Relaxed surfaces of IrAgPt2Se6 (P-31m)

Miller indices refer to the conventional cell with roughly a = 6.5 Å, c = 6.2 Å. A slab's termination, or an adsorbate's site, needn't be the most stable one. Unless it was free, the lattice is the bulk crystal's, which may come from another functional.

A (0001) slab (6 Ag, 6 Ir, 12 Pt and 36 Se atoms), relaxed in r2SCAN+rVV10:
60
Lattice="6.4933 0 0 0 11.2468 0 0 0 32.5154" pbc="T T F"
Ag 0.016 0 7.351
Se 4.361 0 8.964
Se 1.065 1.857 8.977
Se 4.318 3.788 8.953
Se 1.116 5.623 8.958
Se 4.318 7.459 8.953
Se 1.065 9.39 8.977
Pt 3.265 1.89 10.219
Pt 6.481 3.764 10.227
Pt 6.481 7.483 10.227
Pt 3.265 9.356 10.219
Ir 0.006 0 10.338
Ir 3.241 5.623 10.275
Se 2.229 0 11.538
Se 5.379 1.926 11.54
Se 2.15 3.707 11.522
Se 5.461 5.623 11.523
Se 2.15 7.54 11.522
Se 5.379 9.321 11.54
Ag 3.232 5.623 13.238
Ag 0.017 0 13.252
Se 4.311 0 14.967
Se 1.091 1.896 14.972
Se 4.338 3.739 14.977
Se 1.064 5.623 14.98
Se 4.338 7.508 14.977
Se 1.091 9.351 14.972
Ir 0 0 16.253
Pt 3.247 1.874 16.253
Pt 6.493 3.749 16.262
Ir 3.246 5.623 16.263
Pt 6.493 7.498 16.262
Pt 3.247 9.372 16.253
Se 2.183 0 17.535
Se 5.402 1.885 17.539
Se 2.156 3.727 17.544
Se 5.429 5.623 17.548
Se 2.156 7.519 17.544
Se 5.402 9.362 17.539
Ag 0.015 0 19.277
Ag 3.229 5.623 19.264
Se 4.279 0 20.993
Se 1.097 1.917 20.993
Se 4.361 3.698 20.976
Se 1.017 5.623 20.977
Se 4.361 7.549 20.976
Se 1.097 9.33 20.993
Ir 0.005 0 22.241
Ir 3.241 5.623 22.177
Pt 3.259 1.859 22.288
Pt 6.475 3.733 22.297
Pt 6.475 7.514 22.297
Pt 3.259 9.387 22.288
Se 2.182 3.767 23.539
Se 2.182 7.48 23.539
Se 2.131 0 23.557
Se 5.422 1.835 23.563
Se 5.379 5.623 23.552
Se 5.422 9.411 23.563
Ag 3.231 5.623 25.164

A (0001) slab (3 Ag, 3 Ir, 6 Pt and 18 Se atoms), relaxed in r2SCAN+rVV10 with the first 14 atoms held:
30
Lattice="6.4933 0 0 -3.2467 5.6234 0 0 0 30.7804" pbc="T T F"
Ag 0 0 11.503
Se 4.312 0 13.238
Se 1.091 1.889 13.238
Se -2.156 3.734 13.238
Ir 0 0 14.523
Pt 3.247 1.874 14.523
Pt 0 3.749 14.523
Se 2.182 0 15.807
Se -1.091 1.889 15.807
Se 2.156 3.734 15.807
Ag 0 0 17.542
Se 4.312 0 19.277
Se 1.091 1.889 19.277
Se -2.156 3.734 19.277
Se 4.348 0 7.249
Se 1.073 1.858 7.249
Se -2.174 3.765 7.249
Ir 0 0 8.53
Pt 3.247 1.874 8.529
Pt 0 3.749 8.529
Se 2.19 0 9.813
Se -1.095 1.896 9.813
Se 2.152 3.727 9.813
Ir 0 0 20.513
Pt 3.247 1.874 20.582
Pt 0 3.749 20.582
Se 2.152 0 21.861
Se -1.076 1.863 21.861
Se 2.171 3.76 21.861
Ag 0 0 23.483
